Relaxed structures: Pnma BaCu2S2(101) on Fd-3m Si(111)

1 cell of BaCu2S2(101) on 4 of Si(111), with [010] along [10-1]; the film is strained by −3.7% and −4.1% in the plane and +4.1% along its normal. The learned potential PET-MAD placed the film on the substrate, for up to three pairs of terminations. DFT then relaxed up to 6 Å on each side of the interface, with the rest of the substrate held and the rest of the film rigid, and the same atoms of each slab alone.

The interface (16 Ba, 32 Cu, 4 H, 32 S and 64 Si atoms), relaxed in r2SCAN+rVV10:
148
Lattice="3.8403 0 0 0 13.3032 0 0 0 67.2" pbc="T T F"
H 0.012 0.006 6.759
H 1.932 3.332 6.759
H 0.012 6.657 6.759
H 1.932 9.983 6.759
Si 0.009 0.004 8.253
Si 1.929 3.33 8.253
Si 0.009 6.655 8.253
Si 1.929 9.981 8.253
Si 1.928 1.111 9.009
Si 0.008 4.437 9.009
Si 1.928 7.763 9.009
Si 0.008 11.088 9.009
Si 1.929 1.112 11.358
Si 0.009 4.438 11.358
Si 1.929 7.764 11.358
Si 0.009 11.09 11.358
Si 0.01 2.22 12.137
Si 1.93 5.546 12.137
Si 0.01 8.872 12.137
Si 1.93 12.198 12.137
Si 0 2.217 14.484
Si 1.92 5.543 14.484
Si 0 8.869 14.484
Si 1.92 12.195 14.484
Si 0 0 15.268
Si 1.92 3.326 15.268
Si 0 6.652 15.268
Si 1.92 9.977 15.268
Si 0 0 17.62
Si 1.92 3.326 17.62
Si 0 6.652 17.62
Si 1.92 9.977 17.62
Si 1.92 1.109 18.404
Si 0 4.434 18.404
Si 1.92 7.76 18.404
Si 0 11.086 18.404
Si 1.92 1.109 20.755
Si 0 4.434 20.755
Si 1.92 7.76 20.755
Si 0 11.086 20.755
Si 0 2.217 21.539
Si 1.92 5.543 21.539
Si 0 8.869 21.539
Si 1.92 12.195 21.539
Si 0 2.217 23.891
Si 1.92 5.543 23.891
Si 0 8.869 23.891
Si 1.92 12.195 23.891
Si 0 0 24.675
Si 1.92 3.326 24.675
Si 0 6.652 24.675
Si 1.92 9.977 24.675
Si 1.906 3.351 27.044
Si 3.827 6.625 27.005
Si 1.954 9.996 27.033
Si 3.831 13.301 27.038
Si 1.906 7.755 27.719
Si 1.904 1.132 27.799
Si 3.823 4.44 27.883
Si 0.045 11.085 27.864
Si 1.89 7.681 30.037
Si 1.895 1.112 30.147
Si 0.089 11.157 30.246
Si 3.804 4.517 30.272
Si 3.81 8.832 30.744
Si 3.801 2.253 30.91
Si 2.035 12.265 31.085
Si 1.874 5.582 31.16
S 3.694 8.246 32.898
Cu 1.781 6.932 33.015
S 3.643 2.006 33.117
Cu 2.523 13.271 33.063
Ba 1.712 10.355 33.889
Ba 3.676 4.791 34.376
Cu 1.674 1.968 34.457
S 1.689 13.015 35.156
S 1.752 6.905 35.562
Cu 3.669 8.044 35.641
S 1.743 3.26 36.499
S 3.662 10.147 36.474
Cu 1.752 11.432 36.873
Ba 3.643 0.822 37.14
Cu 1.751 5.404 37.388
Cu 3.672 3.824 37.98
Ba 1.743 8.454 38.344
Cu 3.659 11.134 38.669
S 3.661 5.981 38.831
S 1.74 12.406 39.041
S 3.662 2.328 39.862
Cu 1.743 1.172 40.006
S 3.664 9.552 40.445
Ba 1.743 4.407 40.898
Cu 3.663 7.15 40.89
Cu 1.745 9.535 41.731
Ba 3.666 12.273 41.722
S 1.744 7.13 42.17
Cu 3.665 2.208 42.608
S 1.744 1.053 42.757
S 3.665 4.277 43.579
S 1.744 10.697 43.785
Cu 1.744 5.544 43.948
Ba 3.663 8.226 44.28
Cu 1.741 12.896 44.608
Cu 3.664 11.206 45.154
Ba 1.743 2.571 45.49
Cu 3.659 5.251 45.815
S 3.661 0.099 45.978
S 1.74 6.524 46.187
S 3.662 9.749 47.008
Cu 1.743 8.593 47.153
S 3.664 3.67 47.591
Cu 3.663 1.267 48.036
Ba 1.743 11.828 48.045
Cu 1.745 3.653 48.877
Ba 3.666 6.391 48.868
S 1.744 1.248 49.317
Cu 3.665 9.629 49.755
S 1.744 8.474 49.904
S 3.665 11.697 50.725
S 1.744 4.815 50.931
Cu 1.744 12.964 51.094
Ba 3.663 2.344 51.427
Cu 1.741 7.013 51.754
Cu 3.664 5.323 52.301
Ba 1.743 9.992 52.637
Cu 3.659 12.672 52.962
S 3.661 7.52 53.124
S 1.74 0.641 53.334
S 3.662 3.866 54.155
Cu 1.743 2.71 54.299
S 3.664 11.091 54.738
Ba 1.743 5.946 55.191
Cu 3.663 8.688 55.183
Ba 3.664 0.531 55.943
Cu 1.744 11.049 56.06
S 1.744 8.679 56.492
S 1.744 2.614 56.928
Cu 3.665 3.733 56.897
S 3.665 5.753 57.842
S 1.745 12.176 58.139
Cu 1.741 7.101 58.174
Ba 3.661 9.765 58.676
Cu 1.742 1.292 58.825
Cu 3.663 13.064 59.034
Ba 1.746 4.12 59.785
Cu 3.659 6.908 59.891
S 3.662 1.733 60.119
S 1.74 7.837 60.469

The strained slab of Pnma BaCu2S2(101) alone (16 Ba, 32 Cu and 32 S atoms), relaxed in r2SCAN+rVV10:
80
Lattice="3.8403 0 0 0 13.3032 0 0 0 43.2" pbc="T T F"
S 3.671 2.38 7.611
S 3.669 8.234 7.913
Cu 1.751 1.96 8.374
Cu 1.749 7.437 8.689
Ba 1.749 10.455 8.818
Cu 3.671 0.611 9.122
Ba 3.67 4.607 9.771
S 1.751 13.12 10.095
Cu 3.67 8.098 10.421
S 1.75 6.809 10.861
S 3.671 10.189 11.479
S 1.751 3.263 11.84
Cu 1.751 11.459 11.885
Ba 3.671 0.831 12.3
Cu 1.75 5.387 12.698
Cu 3.671 3.811 13.183
Ba 1.753 8.476 13.469
Cu 3.668 11.156 13.794
S 3.67 6.004 13.956
S 1.75 12.429 14.166
S 3.672 2.35 14.987
Cu 1.752 1.195 15.131
S 3.673 9.575 15.57
Ba 1.752 4.43 16.023
Cu 3.672 7.172 16.015
Ba 3.675 12.296 16.847
Cu 1.754 9.558 16.856
S 1.753 7.152 17.295
Cu 3.674 2.231 17.733
S 1.753 1.076 17.882
S 3.674 4.299 18.704
S 1.753 10.72 18.91
Cu 1.753 5.566 19.073
Ba 3.672 8.249 19.405
Cu 1.75 12.918 19.733
Cu 3.673 11.228 20.279
Ba 1.753 2.594 20.616
Cu 3.668 5.274 20.941
S 3.67 0.122 21.103
S 1.75 6.546 21.312
S 3.672 9.771 22.134
Cu 1.752 8.615 22.278
S 3.673 3.693 22.717
Cu 3.672 1.29 23.162
Ba 1.752 11.851 23.17
Cu 1.754 3.676 24.003
Ba 3.675 6.413 23.994
S 1.753 1.27 24.442
Cu 3.674 9.651 24.88
S 1.753 8.496 25.029
S 3.674 11.72 25.851
S 1.753 4.837 26.056
Cu 1.753 12.987 26.219
Ba 3.672 2.367 26.552
Cu 1.75 7.036 26.879
Cu 3.673 5.346 27.426
Ba 1.753 10.015 27.762
Cu 3.668 12.695 28.087
S 3.67 7.542 28.249
S 1.75 0.664 28.459
S 3.672 3.889 29.28
Cu 1.752 2.733 29.424
S 3.673 11.113 29.863
Ba 1.752 5.968 30.317
Cu 3.672 8.71 30.308
Ba 3.674 0.553 31.068
Cu 1.753 11.071 31.185
S 1.753 8.702 31.617
Cu 3.674 3.756 32.022
S 1.753 2.636 32.053
S 3.674 5.776 32.967
Cu 1.75 7.123 33.299
S 1.754 12.198 33.264
Ba 3.67 9.788 33.801
Cu 1.751 1.315 33.951
Cu 3.672 13.087 34.159
Ba 1.755 4.143 34.91
Cu 3.668 6.93 35.016
S 3.671 1.755 35.244
S 1.749 7.86 35.594

The interface (16 Ba, 32 Cu, 4 H, 32 S and 64 Si atoms), relaxed in r2SCAN+rVV10:
148
Lattice="3.8403 0 0 0 13.3032 0 0 0 67.2" pbc="T T F"
H 0.012 0.006 6.59
H 1.932 3.332 6.59
H 0.012 6.657 6.59
H 1.932 9.983 6.59
Si 0.009 0.004 8.083
Si 1.929 3.33 8.083
Si 0.009 6.655 8.083
Si 1.929 9.981 8.083
Si 1.928 1.111 8.839
Si 0.008 4.437 8.839
Si 1.928 7.763 8.839
Si 0.008 11.088 8.839
Si 1.929 1.112 11.188
Si 0.009 4.438 11.188
Si 1.929 7.764 11.188
Si 0.009 11.09 11.188
Si 0.01 2.22 11.968
Si 1.93 5.546 11.968
Si 0.01 8.872 11.968
Si 1.93 12.198 11.968
Si 0 2.217 14.315
Si 1.92 5.543 14.315
Si 0 8.869 14.315
Si 1.92 12.195 14.315
Si 0 0 15.099
Si 1.92 3.326 15.099
Si 0 6.652 15.099
Si 1.92 9.977 15.099
Si 0 0 17.45
Si 1.92 3.326 17.45
Si 0 6.652 17.45
Si 1.92 9.977 17.45
Si 1.92 1.109 18.234
Si 0 4.434 18.234
Si 1.92 7.76 18.234
Si 0 11.086 18.234
Si 1.92 1.109 20.586
Si 0 4.434 20.586
Si 1.92 7.76 20.586
Si 0 11.086 20.586
Si 0 2.217 21.37
Si 1.92 5.543 21.37
Si 0 8.869 21.37
Si 1.92 12.195 21.37
Si 0 2.217 23.721
Si 1.92 5.543 23.721
Si 0 8.869 23.721
Si 1.92 12.195 23.721
Si 0 0 24.505
Si 1.92 3.326 24.505
Si 0 6.652 24.505
Si 1.92 9.977 24.505
Si 3.764 0.025 26.849
Si 1.949 9.951 26.841
Si 1.904 3.329 26.886
Si 0.023 6.646 26.866
Si 0.031 11.1 27.532
Si 1.822 1.106 27.691
Si 3.83 4.441 27.683
Si 1.953 7.745 27.68
Si 0.128 11.155 29.834
Si 0.007 4.563 30.039
Si 1.766 1.059 30.083
Si 2.002 7.708 30.062
Si 0.105 8.955 30.612
Si 3.608 2.332 30.748
Si 2.064 12.073 30.832
Si 1.94 5.546 31.036
S 2.747 2.509 32.84
S 0.319 9.371 32.787
Cu 2.22 10.754 32.802
Cu 1.819 4.603 33.129
Ba 0.457 0.004 33.375
Ba 2.379 7.502 34.411
Cu 0.31 3.066 34.483
Cu 0.492 10.374 34.97
S 0.542 5.192 35.094
S 2.402 11.597 35.211
Cu 2.417 0.343 36.15
S 0.5 1.482 36.134
S 0.484 8.738 36.593
Ba 2.399 3.621 37.15
Cu 0.515 6.415 37.098
Cu 2.408 8.648 37.907
Ba 0.505 11.447 37.963
S 2.433 6.319 38.392
Cu 0.514 1.397 38.83
S 2.433 0.243 38.979
S 0.513 3.466 39.801
S 2.433 9.887 40.007
Cu 2.433 4.733 40.17
Ba 0.512 7.416 40.502
Cu 2.43 12.085 40.83
Cu 0.512 10.395 41.376
Ba 2.432 1.761 41.712
Cu 0.508 4.441 42.037
S 0.51 12.592 42.2
S 2.43 5.713 42.409
S 0.511 8.938 43.23
Cu 2.432 7.782 43.375
S 0.513 2.86 43.813
Cu 0.512 0.457 44.258
Ba 2.432 11.018 44.267
Cu 2.434 2.843 45.099
Ba 0.514 5.58 45.09
S 2.433 0.437 45.539
Cu 0.514 8.818 45.977
S 2.433 7.663 46.126
S 0.513 10.887 46.947
S 2.433 4.004 47.153
Cu 2.433 12.154 47.316
Ba 0.512 1.534 47.649
Cu 2.43 6.203 47.976
Cu 0.512 4.513 48.523
Ba 2.432 9.182 48.859
Cu 0.508 11.862 49.184
S 0.51 6.709 49.346
S 2.43 13.134 49.556
S 0.511 3.056 50.377
Cu 2.432 1.9 50.521
S 0.513 10.28 50.96
Ba 2.432 5.135 51.413
Cu 0.512 7.877 51.405
Cu 2.434 10.263 52.246
Ba 0.514 13.001 52.237
S 2.433 7.858 52.685
Cu 0.514 2.936 53.123
S 2.433 1.781 53.272
S 0.513 5.005 54.094
S 2.433 11.425 54.3
Cu 2.433 6.272 54.463
Ba 0.512 8.954 54.795
Cu 2.43 0.328 55.071
Cu 0.51 12.018 55.556
Ba 2.43 3.288 55.943
S 0.512 0.847 56.415
Cu 0.509 5.975 56.373
S 2.431 7.247 56.773
S 0.514 10.615 57.424
Cu 2.434 9.344 57.821
S 0.504 4.299 58.173
Ba 2.434 12.82 58.474
Cu 2.421 3.497 59.123
Ba 0.519 7.02 59.392
Cu 0.516 10.066 59.633
Cu 0.501 2.276 59.952
S 2.437 9.187 60.364
S 2.422 1.692 60.655

The strained slab of Pnma BaCu2S2(101) alone (16 Ba, 32 Cu and 32 S atoms), relaxed in r2SCAN+rVV10:
80
Lattice="3.8403 0 0 0 13.3032 0 0 0 43.2" pbc="T T F"
S 0.504 9.646 7.547
S 2.422 2.372 7.951
Cu 2.424 10.469 8.191
Ba 0.502 13.28 8.273
Cu 2.423 4.331 9.054
Cu 0.502 2.829 9.235
Ba 2.422 7.637 9.367
S 0.502 5.241 9.937
Cu 0.503 10.321 9.872
S 2.422 11.668 10.22
S 0.502 1.484 11.136
Cu 2.422 0.378 11.156
S 0.502 8.75 11.554
Cu 0.503 6.405 11.999
Ba 2.422 3.577 12.122
Cu 2.422 8.658 12.875
Ba 0.502 11.466 12.896
S 2.422 6.319 13.334
Cu 0.503 1.397 13.772
S 2.423 0.242 13.921
S 0.503 3.466 14.743
S 2.422 9.886 14.948
Cu 2.423 4.733 15.111
Ba 0.501 7.416 15.444
Cu 2.42 12.085 15.771
Cu 0.502 10.395 16.318
Ba 2.422 1.761 16.654
Cu 0.498 4.441 16.979
S 0.5 12.591 17.141
S 2.419 5.713 17.351
S 0.501 8.938 18.172
Cu 2.422 7.782 18.316
S 0.503 2.859 18.755
Cu 0.502 0.457 19.2
Ba 2.422 11.018 19.209
Cu 2.424 2.842 20.041
Ba 0.504 5.58 20.032
S 2.422 0.437 20.48
Cu 0.503 8.818 20.919
S 2.423 7.663 21.067
S 0.503 10.887 21.889
S 2.422 4.004 22.095
Cu 2.423 12.154 22.258
Ba 0.501 1.533 22.59
Cu 2.42 6.202 22.918
Cu 0.502 4.513 23.465
Ba 2.422 9.181 23.8
Cu 0.498 11.861 24.125
S 0.5 6.709 24.288
S 2.419 13.134 24.497
S 0.501 3.055 25.319
Cu 2.422 1.9 25.463
S 0.503 10.28 25.902
Cu 0.502 7.877 26.346
Ba 2.422 5.135 26.355
Cu 2.424 10.263 27.188
Ba 0.504 13.001 27.178
S 2.422 7.858 27.627
Cu 0.503 2.936 28.065
S 2.423 1.781 28.214
S 0.503 5.004 29.036
S 2.422 11.425 29.241
Cu 2.423 6.271 29.404
Ba 0.501 8.954 29.737
Cu 2.42 0.328 30.013
Cu 0.5 12.018 30.498
Ba 2.42 3.288 30.885
Cu 0.499 5.974 31.314
S 0.502 0.847 31.357
S 2.421 7.246 31.714
S 0.504 10.615 32.366
Cu 2.424 9.344 32.763
S 0.494 4.299 33.115
Ba 2.424 12.82 33.416
Cu 2.411 3.497 34.065
Ba 0.509 7.02 34.334
Cu 0.505 10.065 34.574
Cu 0.491 2.276 34.893
S 2.427 9.187 35.306
S 2.412 1.691 35.597

The interface (16 Ba, 32 Cu, 4 H, 32 S and 64 Si atoms), relaxed in r2SCAN+rVV10:
148
Lattice="3.8403 0 0 0 13.3032 0 0 0 69.12" pbc="T T F"
H 0.012 0.006 7.122
H 1.932 3.332 7.122
H 0.012 6.657 7.122
H 1.932 9.983 7.122
Si 0.009 0.004 8.615
Si 1.929 3.33 8.615
Si 0.009 6.655 8.615
Si 1.929 9.981 8.615
Si 1.928 1.111 9.371
Si 0.008 4.437 9.371
Si 1.928 7.763 9.371
Si 0.008 11.088 9.371
Si 1.929 1.112 11.72
Si 0.009 4.438 11.72
Si 1.929 7.764 11.72
Si 0.009 11.09 11.72
Si 0.01 2.22 12.5
Si 1.93 5.546 12.5
Si 0.01 8.872 12.5
Si 1.93 12.198 12.5
Si 0 2.217 14.847
Si 1.92 5.543 14.847
Si 0 8.869 14.847
Si 1.92 12.195 14.847
Si 0 0 15.631
Si 1.92 3.326 15.631
Si 0 6.652 15.631
Si 1.92 9.977 15.631
Si 0 0 17.982
Si 1.92 3.326 17.982
Si 0 6.652 17.982
Si 1.92 9.977 17.982
Si 1.92 1.109 18.766
Si 0 4.434 18.766
Si 1.92 7.76 18.766
Si 0 11.086 18.766
Si 1.92 1.109 21.118
Si 0 4.434 21.118
Si 1.92 7.76 21.118
Si 0 11.086 21.118
Si 0 2.217 21.902
Si 1.92 5.543 21.902
Si 0 8.869 21.902
Si 1.92 12.195 21.902
Si 0 2.217 24.254
Si 1.92 5.543 24.254
Si 0 8.869 24.254
Si 1.92 12.195 24.254
Si 0 0 25.038
Si 1.92 3.326 25.038
Si 0 6.652 25.038
Si 1.92 9.977 25.038
Si 3.838 0.052 27.411
Si 1.918 3.297 27.438
Si 3.838 6.632 27.391
Si 1.918 9.975 27.352
Si 3.838 11.114 28.041
Si 1.918 7.757 28.134
Si 3.839 4.429 28.212
Si 1.918 1.097 28.315
Si 3.836 11.065 30.334
Si 1.916 7.672 30.484
Si 3.836 4.332 30.618
Si 1.916 1.026 30.744
Si 3.836 8.859 31.107
Si 1.916 5.468 31.227
Si 1.916 11.965 31.323
Si 3.836 2.191 31.559
S 3.836 9.24 33.223
Cu 1.916 10.504 33.297
Ba 3.836 12.971 33.768
Cu 3.835 2.822 33.918
S 1.915 1.849 34.678
S 3.836 5.124 35.25
S 1.915 11.329 35.698
Cu 1.915 5.959 35.86
Ba 3.836 8.8 36.126
Cu 1.915 0.241 36.491
Cu 3.835 11.874 37.028
Ba 1.916 3.258 37.285
Cu 3.836 5.891 37.638
S 3.835 0.792 37.821
S 1.916 7.209 37.996
S 3.835 10.396 38.854
Cu 1.915 9.275 38.969
S 3.836 4.353 39.407
Cu 3.835 1.95 39.852
Ba 1.915 12.511 39.861
Cu 1.917 4.336 40.693
Ba 3.837 7.073 40.684
S 1.916 1.93 41.133
Cu 3.837 10.311 41.571
S 1.916 9.156 41.72
S 3.837 12.38 42.541
S 1.916 5.497 42.747
Cu 1.916 0.344 42.91
Ba 3.835 3.026 43.243
Cu 1.913 7.696 43.57
Cu 3.836 6.006 44.117
Ba 1.915 10.675 44.453
Cu 3.831 0.051 44.778
S 3.833 8.202 44.94
S 1.912 1.324 45.15
S 3.834 4.549 45.971
Cu 1.915 3.393 46.115
S 3.836 11.773 46.554
Ba 1.915 6.628 47.007
Cu 3.835 9.37 46.999
Ba 3.837 1.191 47.831
Cu 1.917 11.756 47.84
S 1.916 9.351 48.279
Cu 3.837 4.429 48.717
S 1.916 3.274 48.866
S 3.837 6.498 49.688
S 1.916 12.918 49.894
Cu 1.916 7.765 50.057
Ba 3.835 10.447 50.389
Cu 1.913 1.813 50.717
Cu 3.836 0.123 51.263
Ba 1.915 4.792 51.599
Cu 3.831 7.472 51.924
S 3.833 2.32 52.087
S 1.912 8.745 52.296
S 3.834 11.97 53.117
Cu 1.915 10.814 53.262
S 3.836 5.891 53.7
Cu 3.835 3.488 54.145
Ba 1.915 0.746 54.154
Cu 1.917 5.874 54.986
Ba 3.837 8.611 54.977
S 1.916 3.469 55.426
Cu 3.837 11.85 55.864
S 1.916 10.695 56.013
S 3.838 0.578 56.873
S 1.916 7.025 57.011
Cu 1.916 1.902 57.132
Ba 3.835 4.604 57.475
Cu 1.911 9.238 57.802
Cu 3.831 7.522 58.405
Cu 3.831 1.861 58.86
Ba 1.915 12.299 58.878
S 3.834 9.758 59.076
S 1.911 2.766 59.488
Cu 1.913 4.926 60.189
S 3.832 6.098 60.31
Ba 1.912 8.356 61.117
Cu 3.838 10.954 61.167
S 1.919 11.393 62.01

The strained slab of Pnma BaCu2S2(101) alone (16 Ba, 32 Cu and 32 S atoms), relaxed in r2SCAN+rVV10:
80
Lattice="3.8403 0 0 0 13.3032 0 0 0 43.2" pbc="T T F"
S 3.837 9.65 7.01
Cu 1.916 10.093 7.79
Ba 3.836 12.709 7.912
S 1.916 1.677 8.717
Cu 3.836 2.849 8.815
S 3.837 5.028 9.493
S 1.916 11.307 9.953
Cu 1.917 5.88 10.145
Ba 3.837 8.77 10.112
Cu 1.915 0.219 10.621
Cu 3.836 11.824 11.231
Ba 1.917 3.163 11.515
Cu 3.837 5.869 11.854
S 3.836 0.75 12.006
S 1.917 7.203 12.111
S 3.836 10.338 13.028
Cu 1.916 9.237 13.142
S 3.837 4.315 13.581
Cu 3.836 1.912 14.026
Ba 1.916 12.473 14.034
Cu 1.918 4.298 14.867
Ba 3.839 7.035 14.858
S 1.917 1.892 15.306
Cu 3.838 10.273 15.744
S 1.917 9.118 15.893
S 3.838 12.342 16.715
S 1.917 5.459 16.921
Cu 1.917 0.306 17.084
Ba 3.836 2.989 17.416
Cu 1.914 7.658 17.744
Cu 3.837 5.968 18.29
Ba 1.916 10.637 18.626
Cu 3.832 0.014 18.951
S 3.834 8.164 19.114
S 1.913 1.286 19.323
S 3.835 4.511 20.144
Cu 1.916 3.355 20.289
S 3.837 11.735 20.727
Ba 1.916 6.59 21.181
Cu 3.836 9.332 21.172
Ba 3.839 1.153 22.004
Cu 1.918 11.718 22.013
S 1.917 9.313 22.453
Cu 3.838 4.391 22.891
S 1.917 3.236 23.04
S 3.838 6.46 23.861
S 1.917 12.88 24.067
Cu 1.917 7.727 24.23
Ba 3.836 10.409 24.563
Cu 1.914 1.775 24.89
Cu 3.837 0.085 25.437
Ba 1.916 4.754 25.773
Cu 3.832 7.434 26.098
S 3.834 2.282 26.26
S 1.913 8.707 26.47
S 3.835 11.932 27.291
Cu 1.916 10.776 27.435
S 3.837 5.853 27.874
Ba 1.916 0.708 28.327
Cu 3.836 3.45 28.319
Cu 1.918 5.836 29.16
Ba 3.839 8.573 29.151
S 1.917 3.431 29.599
Cu 3.838 11.812 30.037
S 1.917 10.657 30.186
S 3.839 0.54 31.046
S 1.917 6.987 31.185
Cu 1.917 1.865 31.305
Ba 3.836 4.566 31.648
Cu 1.912 9.2 31.976
Cu 3.832 7.485 32.578
Cu 3.832 1.823 33.033
Ba 1.916 12.261 33.051
S 3.836 9.72 33.25
S 1.913 2.728 33.662
Cu 1.914 4.888 34.362
S 3.833 6.06 34.484
Ba 1.913 8.318 35.291
Cu 3.839 10.916 35.341
S 1.92 11.356 36.184
